Relaxed structures: Pnma CaTiO3(010) on Cm AlGa3N4(010) [wurtzite (11-20)]

2 cells of CaTiO3(010) on 1 of AlGa3N4(010), with [100] along [001]; the film is strained by +0.6% and −4.2% in the plane and +1.5% along its normal. The learned potential PET-MAD placed the film on the substrate, for up to three pairs of terminations. DFT then relaxed up to 6 Å on each side of the interface, with the rest of the substrate held and the rest of the film rigid, and the same atoms of each slab alone.

The interface (12 Al, 20 Ca, 36 Ga, 48 N, 60 O and 20 Ti atoms), relaxed in r2SCAN+rVV10:
196
Lattice="5.4754 0 0 0.0009 10.2742 0 0 0 50.4" pbc="T T F"
N 0.877 0.645 6.891
N 0.904 5.853 6.933
N 2.712 8.364 6.947
N 2.756 3.216 6.999
Ga 2.538 5.029 7.141
Ga 2.558 10.172 7.143
Ga 1.083 2.449 7.156
Al 1.093 7.612 7.174
Ga 5.45 0.002 8.46
N 3.646 0.691 8.5
Al 3.665 2.589 8.492
N 5.436 3.203 8.51
Ga 5.462 5.155 8.46
N 3.65 5.781 8.502
Ga 3.67 7.72 8.471
N 0.036 8.324 8.525
Ga 2.737 0.014 10.117
N 0.9 0.633 10.08
Ga 0.919 2.582 10.117
N 2.783 3.173 10.098
Ga 2.731 5.136 10.111
N 0.909 5.814 10.085
Al 0.922 7.716 10.117
N 2.714 8.336 10.093
N 3.658 0.689 11.674
Al 3.653 2.587 11.674
N 5.441 3.205 11.674
Ga 0.01 5.158 11.674
N 3.652 5.774 11.674
Ga 3.652 7.718 11.674
N 0.042 8.312 11.674
Ga 0.001 10.273 11.674
Ga 2.747 0.021 13.254
N 0.914 0.637 13.254
Ga 0.914 2.581 13.254
N 2.779 3.175 13.254
Ga 2.738 5.136 13.254
N 0.921 5.827 13.254
Al 0.916 7.724 13.254
N 2.704 8.342 13.254
N 3.658 0.689 14.835
Al 3.653 2.587 14.835
N 5.441 3.205 14.835
Ga 0.01 5.158 14.835
N 3.652 5.774 14.835
Ga 3.652 7.718 14.835
N 0.042 8.312 14.835
Ga 0.001 10.273 14.835
Ga 2.747 0.021 16.416
N 0.914 0.637 16.416
Ga 0.914 2.581 16.416
N 2.779 3.175 16.416
Ga 2.738 5.136 16.416
N 0.921 5.827 16.416
Al 0.916 7.724 16.416
N 2.704 8.342 16.416
N 3.658 0.689 17.997
Al 3.653 2.587 17.997
N 5.441 3.205 17.997
Ga 0.01 5.158 17.997
N 3.652 5.774 17.997
Ga 3.652 7.718 17.997
N 0.042 8.312 17.997
Ga 0.001 10.273 17.997
Ga 2.747 0.021 19.576
N 0.913 0.637 19.583
Ga 0.917 2.581 19.568
N 2.777 3.176 19.576
Ga 2.74 5.133 19.577
N 0.923 5.823 19.582
Al 0.919 7.723 19.565
N 2.706 8.344 19.573
N 5.445 3.205 21.135
Ga 0.001 5.149 21.148
N 0.034 8.312 21.128
N 3.653 0.689 21.156
Al 3.656 2.591 21.164
N 3.648 5.778 21.156
Ga 3.652 7.721 21.155
Ga 5.467 10.268 21.153
Ga 2.729 0.041 22.744
Ga 0.923 2.572 22.709
N 2.768 3.2 22.728
Ga 2.726 5.144 22.745
Al 0.913 7.711 22.698
N 2.68 8.372 22.713
N 0.91 0.639 22.758
N 0.923 5.818 22.753
N 5.429 3.17 24.209
Ga 5.412 5.098 24.227
N 5.474 8.288 24.185
Ga 5.394 10.223 24.234
N 3.647 0.792 24.256
N 3.648 5.89 24.257
Ga 3.612 7.81 24.313
Al 3.617 2.682 24.366
O 2.651 3.724 25.627
O 2.607 8.885 25.679
O 5.319 4.743 26.125
O 5.287 9.864 26.126
Ti 3.289 0.298 26.164
Ti 0.585 2.96 26.157
Ti 3.304 5.434 26.171
Ti 0.585 8.092 26.173
O 1.825 1.402 26.411
O 1.846 6.535 26.425
O 4.575 1.992 26.527
O 4.598 7.106 26.569
O 3.495 0.003 28.1
Ca 0.393 0.486 28.131
Ca 3.141 2.836 28.114
O 0.874 3.341 28.095
O 3.5 5.11 28.1
Ca 0.402 5.613 28.14
Ca 3.147 7.992 28.115
O 0.879 8.491 28.097
O 1.829 1.419 29.744
O 4.569 1.929 29.713
O 1.837 6.561 29.738
O 4.574 7.062 29.707
Ti 3.426 0.38 30.033
Ti 0.699 2.966 30.021
Ti 3.428 5.514 30.029
Ti 0.7 8.104 30.021
O 5.074 4.503 30.326
O 5.073 9.639 30.322
O 2.333 3.985 30.351
O 2.337 9.121 30.351
Ca 0.988 0.321 31.952
O 3.346 0.765 31.953
O 0.605 2.581 31.954
Ca 3.724 3.03 31.954
Ca 0.989 5.459 31.952
O 3.347 5.902 31.953
O 0.605 7.718 31.954
Ca 3.725 8.167 31.954
O 2.332 3.996 33.579
O 5.068 4.495 33.579
O 2.333 9.133 33.579
O 5.069 9.632 33.579
Ti 3.454 0.396 33.886
Ti 0.718 2.963 33.885
Ti 3.454 5.533 33.886
Ti 0.719 8.101 33.885
O 1.84 1.429 34.191
O 4.577 1.93 34.194
O 1.841 6.566 34.191
O 4.578 7.067 34.194
O 3.562 0.026 35.819
Ca 0.445 0.467 35.818
Ca 3.186 2.898 35.819
O 0.83 3.344 35.819
O 3.562 5.163 35.819
Ca 0.445 5.604 35.818
Ca 3.187 8.035 35.819
O 0.831 8.481 35.819
O 1.84 1.429 37.446
O 4.578 1.929 37.444
O 1.84 6.566 37.446
O 4.578 7.066 37.444
Ti 3.455 0.395 37.751
Ti 0.718 2.962 37.753
Ti 3.455 5.532 37.751
Ti 0.718 8.099 37.753
O 2.331 3.997 38.059
O 5.068 4.495 38.06
O 2.331 9.134 38.059
O 5.068 9.632 38.06
Ca 0.993 0.337 39.648
Ca 3.732 3.019 39.649
Ca 0.994 5.474 39.648
Ca 3.732 8.157 39.649
O 3.348 0.756 39.662
O 0.611 2.602 39.662
O 3.349 5.893 39.662
O 0.612 7.739 39.662
O 2.383 3.957 41.342
O 5.12 4.538 41.343
O 2.384 9.094 41.342
O 5.121 9.675 41.343
Ti 3.421 0.397 41.637
Ti 0.685 2.961 41.639
Ti 3.422 5.534 41.637
Ti 0.686 8.098 41.639
O 1.813 1.394 41.861
O 4.55 1.966 41.863
O 1.814 6.531 41.861
O 4.551 7.103 41.863
Ca 0.42 0.362 43.354
Ca 3.16 2.997 43.357
Ca 0.421 5.499 43.354
Ca 3.16 8.134 43.357
O 3.579 0.114 43.527
O 0.844 3.248 43.526
O 3.579 5.251 43.527
O 0.845 8.385 43.526

The strained slab of Pnma CaTiO3(010) alone (20 Ca, 60 O and 20 Ti atoms), relaxed in r2SCAN+rVV10:
100
Lattice="5.4754 0 0 0.0009 10.2742 0 0 0 30.72" pbc="T T F"
O 2.322 4.004 6.534
O 5.06 4.48 6.534
O 2.323 9.141 6.534
O 5.06 9.617 6.535
Ti 3.355 0.282 6.93
Ti 0.618 3.064 6.93
Ti 3.356 5.418 6.93
Ti 0.619 8.201 6.931
O 1.949 1.497 7.122
O 4.686 1.85 7.123
O 1.95 6.635 7.123
O 4.688 6.986 7.124
Ca 0.455 0.513 8.648
Ca 3.192 2.833 8.649
Ca 0.457 5.65 8.649
Ca 3.194 7.971 8.649
O 0.804 3.373 8.76
O 3.542 5.108 8.761
O 0.806 8.511 8.761
O 3.542 10.246 8.76
O 1.816 1.42 10.362
O 4.554 1.925 10.36
O 1.817 6.557 10.362
O 4.555 7.062 10.36
Ti 3.487 0.395 10.698
Ti 0.749 2.952 10.699
Ti 3.488 5.532 10.698
Ti 0.75 8.089 10.699
O 2.304 3.997 11.014
O 5.042 4.485 11.014
O 2.305 9.134 11.015
O 5.043 9.622 11.014
Ca 0.984 0.32 12.602
O 3.342 0.763 12.603
O 0.601 2.579 12.604
Ca 3.72 3.029 12.604
Ca 0.985 5.457 12.602
O 3.343 5.901 12.603
O 0.601 7.717 12.604
Ca 3.721 8.166 12.604
O 2.328 3.994 14.23
O 5.064 4.494 14.229
O 2.328 9.132 14.23
O 5.064 9.631 14.229
Ti 3.45 0.395 14.536
Ti 0.714 2.962 14.535
Ti 3.45 5.532 14.536
Ti 0.714 8.099 14.535
O 1.836 1.428 14.841
O 4.573 1.929 14.844
O 1.836 6.565 14.841
O 4.574 7.066 14.844
O 3.558 0.024 16.469
Ca 0.441 0.465 16.468
Ca 3.182 2.896 16.469
O 0.826 3.342 16.469
O 3.558 5.161 16.469
Ca 0.441 5.602 16.468
Ca 3.183 8.033 16.469
O 0.826 8.479 16.469
O 1.835 1.427 18.096
O 4.574 1.927 18.095
O 1.836 6.565 18.096
O 4.574 7.065 18.095
Ti 3.45 0.394 18.401
Ti 0.714 2.961 18.403
Ti 3.451 5.531 18.401
Ti 0.714 8.098 18.403
O 2.327 3.995 18.709
O 5.064 4.494 18.71
O 2.327 9.132 18.709
O 5.064 9.631 18.71
Ca 0.989 0.336 20.299
O 3.344 0.755 20.312
O 0.607 2.601 20.313
Ca 3.728 3.018 20.299
Ca 0.99 5.473 20.299
O 3.345 5.892 20.312
O 0.608 7.738 20.313
Ca 3.728 8.155 20.299
O 2.379 3.955 21.993
O 5.116 4.536 21.993
O 2.38 9.092 21.993
O 5.117 9.673 21.993
Ti 3.417 0.396 22.288
Ti 0.681 2.959 22.289
Ti 3.418 5.533 22.288
Ti 0.682 8.096 22.289
O 1.809 1.393 22.512
O 4.546 1.964 22.514
O 1.809 6.53 22.512
O 4.547 7.101 22.514
Ca 0.416 0.36 24.004
Ca 3.156 2.995 24.008
Ca 0.417 5.497 24.004
Ca 3.156 8.132 24.008
O 3.575 0.112 24.177
O 0.84 3.247 24.177
O 3.575 5.249 24.177
O 0.841 8.384 24.177

The interface (12 Al, 20 Ca, 36 Ga, 48 N, 60 O and 20 Ti atoms), relaxed in r2SCAN+rVV10:
196
Lattice="5.4754 0 0 0.0009 10.2742 0 0 0 50.4" pbc="T T F"
N 0.877 0.645 6.744
N 0.904 5.853 6.787
N 2.712 8.364 6.8
N 2.756 3.216 6.852
Ga 1.083 2.449 7.009
Ga 2.538 5.029 6.994
Al 1.093 7.612 7.028
Ga 2.558 10.172 6.997
Ga 5.45 0.002 8.313
Al 3.665 2.589 8.345
Ga 5.462 5.155 8.313
Ga 3.67 7.72 8.324
N 3.646 0.691 8.353
N 5.436 3.203 8.363
N 3.65 5.781 8.355
N 0.036 8.324 8.378
N 0.9 0.633 9.933
N 0.909 5.814 9.938
N 2.714 8.336 9.946
Ga 2.737 0.014 9.97
Ga 0.919 2.582 9.971
N 2.783 3.173 9.952
Ga 2.731 5.136 9.964
Al 0.922 7.716 9.97
N 3.658 0.689 11.527
Al 3.653 2.587 11.527
N 5.441 3.205 11.527
Ga 0.01 5.158 11.527
N 3.652 5.774 11.527
Ga 3.652 7.718 11.527
N 0.042 8.312 11.527
Ga 0.001 10.273 11.527
Ga 2.747 0.021 13.108
N 0.914 0.637 13.108
Ga 0.914 2.581 13.108
N 2.779 3.175 13.108
Ga 2.738 5.136 13.108
N 0.921 5.827 13.108
Al 0.916 7.724 13.108
N 2.704 8.342 13.108
N 3.658 0.689 14.688
Al 3.653 2.587 14.688
N 5.441 3.205 14.688
Ga 0.01 5.158 14.688
N 3.652 5.774 14.688
Ga 3.652 7.718 14.688
N 0.042 8.312 14.688
Ga 0.001 10.273 14.688
Ga 2.747 0.021 16.269
N 0.914 0.637 16.269
Ga 0.914 2.581 16.269
N 2.779 3.175 16.269
Ga 2.738 5.136 16.269
N 0.921 5.827 16.269
Al 0.916 7.724 16.269
N 2.704 8.342 16.269
N 3.658 0.689 17.85
Al 3.653 2.587 17.85
N 5.441 3.205 17.85
Ga 0.01 5.158 17.85
N 3.652 5.774 17.85
Ga 3.652 7.718 17.85
N 0.042 8.312 17.85
Ga 0.001 10.273 17.85
Ga 2.749 0.021 19.428
N 0.917 0.637 19.432
Ga 0.912 2.58 19.425
N 2.773 3.175 19.432
Ga 2.74 5.133 19.428
N 0.924 5.821 19.433
Al 0.917 7.721 19.42
N 2.704 8.343 19.43
N 3.663 0.684 20.999
Al 3.648 2.586 21.017
N 5.437 3.205 20.99
Ga 0.008 5.152 21.006
N 3.652 5.774 21.003
Ga 3.65 7.718 21.007
N 0.034 8.312 20.981
Ga 0.004 10.272 21.008
Ga 2.759 0.031 22.596
N 0.935 0.646 22.604
Ga 0.901 2.583 22.581
N 2.753 3.182 22.604
Ga 2.744 5.133 22.595
N 0.936 5.826 22.607
Al 0.902 7.724 22.565
N 2.679 8.354 22.598
N 5.458 8.336 24.043
N 3.685 0.717 24.112
Al 3.677 2.567 24.145
N 5.407 3.204 24.088
Ga 5.428 5.09 24.085
N 3.667 5.796 24.126
Ga 3.688 7.681 24.09
Ga 5.417 10.228 24.085
O 3.049 2.967 25.874
O 0.595 0.159 25.996
O 0.605 5.327 25.991
O 3.047 8.131 25.97
Ca 0.714 7.921 26.146
Ca 3.09 0.169 26.202
Ca 0.726 2.779 26.154
Ca 3.075 5.284 26.218
O 4.828 1.85 27.736
O 4.837 6.993 27.755
Ti 0.402 0.27 27.939
O 2.07 1.328 27.859
Ti 0.405 5.421 27.931
O 2.074 6.462 27.881
Ti 3.193 7.923 27.95
Ti 3.198 2.773 27.973
O 4.299 4.399 28.137
O 1.601 3.901 28.163
O 1.585 9.039 28.197
O 4.292 9.546 28.161
Ca 2.904 0.191 29.898
O 0.532 0.62 29.899
O 3.321 2.509 29.886
Ca 0.21 2.91 29.883
Ca 2.913 5.346 29.894
O 0.527 5.734 29.898
O 3.321 7.648 29.902
Ca 0.202 8.033 29.892
O 1.583 3.875 31.512
O 4.322 4.375 31.512
O 1.583 9.012 31.512
O 4.323 9.512 31.512
Ti 0.46 0.276 31.819
Ti 3.196 2.843 31.818
Ti 0.461 5.413 31.819
Ti 3.197 7.98 31.818
O 2.074 1.309 32.124
O 4.812 1.81 32.127
O 2.075 6.446 32.124
O 4.813 6.947 32.127
Ca 3.469 0.346 33.751
Ca 0.728 2.777 33.752
O 3.084 3.223 33.752
O 0.352 5.042 33.752
Ca 3.469 5.484 33.751
Ca 0.729 7.914 33.752
O 3.085 8.361 33.752
O 0.353 10.179 33.752
O 2.074 1.308 35.379
O 4.812 1.808 35.378
O 2.075 6.446 35.379
O 4.812 6.946 35.378
Ti 0.459 0.275 35.684
Ti 3.197 2.842 35.686
Ti 0.46 5.412 35.684
Ti 3.197 7.979 35.686
O 1.584 3.876 35.992
O 4.322 4.375 35.993
O 1.584 9.013 35.992
O 4.323 9.512 35.993
Ca 2.926 0.201 37.617
O 0.567 0.644 37.618
O 3.309 2.461 37.618
Ca 0.19 2.909 37.618
Ca 2.926 5.338 37.617
O 0.568 5.782 37.618
O 3.31 7.598 37.618
Ca 0.19 8.047 37.618
O 1.602 3.879 39.208
O 4.34 4.366 39.208
O 1.603 9.016 39.208
O 4.34 9.503 39.208
Ti 0.427 0.277 39.514
Ti 3.164 2.833 39.513
Ti 0.427 5.414 39.514
Ti 3.165 7.97 39.513
O 2.087 1.302 39.853
O 4.825 1.806 39.856
O 2.088 6.44 39.853
O 4.826 6.943 39.856
O 3.097 3.254 41.452
O 0.361 4.991 41.452
O 3.098 8.391 41.452
O 0.361 10.129 41.452
Ca 3.454 0.394 41.557
Ca 0.716 2.716 41.56
Ca 3.454 5.531 41.557
Ca 0.717 7.853 41.56
O 1.961 1.375 43.094
O 4.698 1.73 43.094
O 1.961 6.513 43.094
O 4.698 6.867 43.094
Ti 0.556 0.163 43.279
Ti 3.294 2.945 43.281
Ti 0.556 5.301 43.279
Ti 3.294 8.082 43.281
O 1.589 3.885 43.679
O 4.327 4.358 43.68
O 1.589 9.022 43.679
O 4.328 9.495 43.68

The strained slab of Pnma CaTiO3(010) alone (20 Ca, 60 O and 20 Ti atoms), relaxed in r2SCAN+rVV10:
100
Lattice="5.4754 0 0 0.0009 10.2742 0 0 0 30.72" pbc="T T F"
O 3.073 3.128 6.532
O 0.335 5.13 6.532
O 3.073 8.265 6.531
O 0.336 10.268 6.532
Ca 3.501 0.244 6.707
Ca 0.764 2.876 6.707
Ca 3.502 5.382 6.707
Ca 0.765 8.014 6.707
O 2.111 1.269 8.202
O 4.849 1.853 8.202
O 2.111 6.406 8.202
O 4.849 6.99 8.201
Ti 0.498 0.279 8.426
Ti 3.236 2.842 8.426
Ti 0.498 5.416 8.426
Ti 3.236 7.979 8.426
O 1.528 3.835 8.722
O 4.266 4.423 8.721
O 1.528 8.972 8.721
O 4.266 9.56 8.721
Ca 2.914 0.214 10.417
O 0.562 0.637 10.394
O 3.3 2.484 10.394
Ca 0.175 2.907 10.417
Ca 2.915 5.351 10.418
O 0.563 5.774 10.394
O 3.3 7.621 10.394
Ca 0.176 8.044 10.417
O 1.581 3.877 12.01
O 4.32 4.376 12.009
O 1.581 9.014 12.01
O 4.321 9.514 12.009
Ti 0.458 0.277 12.317
Ti 3.194 2.845 12.316
Ti 0.459 5.414 12.317
Ti 3.195 7.982 12.316
O 2.072 1.31 12.622
O 4.81 1.812 12.625
O 2.073 6.447 12.622
O 4.811 6.949 12.625
Ca 3.467 0.348 14.249
Ca 0.726 2.779 14.25
O 3.082 3.225 14.25
O 0.35 5.044 14.249
Ca 3.467 5.485 14.249
Ca 0.727 7.916 14.25
O 3.083 8.362 14.25
O 0.351 10.181 14.249
O 2.072 1.31 15.877
O 4.81 1.81 15.875
O 2.073 6.447 15.877
O 4.81 6.947 15.875
Ti 0.457 0.276 16.182
Ti 3.195 2.843 16.183
Ti 0.458 5.413 16.182
Ti 3.195 7.981 16.183
O 1.582 3.878 16.49
O 4.321 4.376 16.491
O 1.582 9.015 16.49
O 4.321 9.513 16.491
Ca 2.924 0.203 18.114
O 0.565 0.646 18.115
O 3.307 2.462 18.116
Ca 0.188 2.911 18.116
Ca 2.924 5.34 18.114
O 0.566 5.783 18.115
O 3.308 7.599 18.116
Ca 0.188 8.048 18.116
O 1.6 3.881 19.705
O 4.338 4.367 19.705
O 1.601 9.018 19.705
O 4.338 9.504 19.705
Ti 0.425 0.279 20.011
Ti 3.163 2.834 20.011
Ti 0.425 5.416 20.011
Ti 3.163 7.971 20.011
O 2.086 1.304 20.351
O 4.824 1.808 20.353
O 2.086 6.441 20.351
O 4.824 6.945 20.353
O 3.095 3.255 21.95
O 0.359 4.993 21.949
O 3.096 8.393 21.95
O 0.359 10.13 21.949
Ca 3.452 0.395 22.055
Ca 0.714 2.717 22.057
Ca 3.452 5.532 22.055
Ca 0.715 7.854 22.057
O 1.959 1.377 23.591
O 4.696 1.732 23.592
O 1.959 6.514 23.591
O 4.696 6.869 23.592
Ti 0.554 0.165 23.777
Ti 3.292 2.947 23.778
Ti 0.554 5.302 23.777
Ti 3.292 8.084 23.778
O 1.587 3.887 24.177
O 4.325 4.36 24.178
O 1.587 9.024 24.177
O 4.326 9.497 24.178
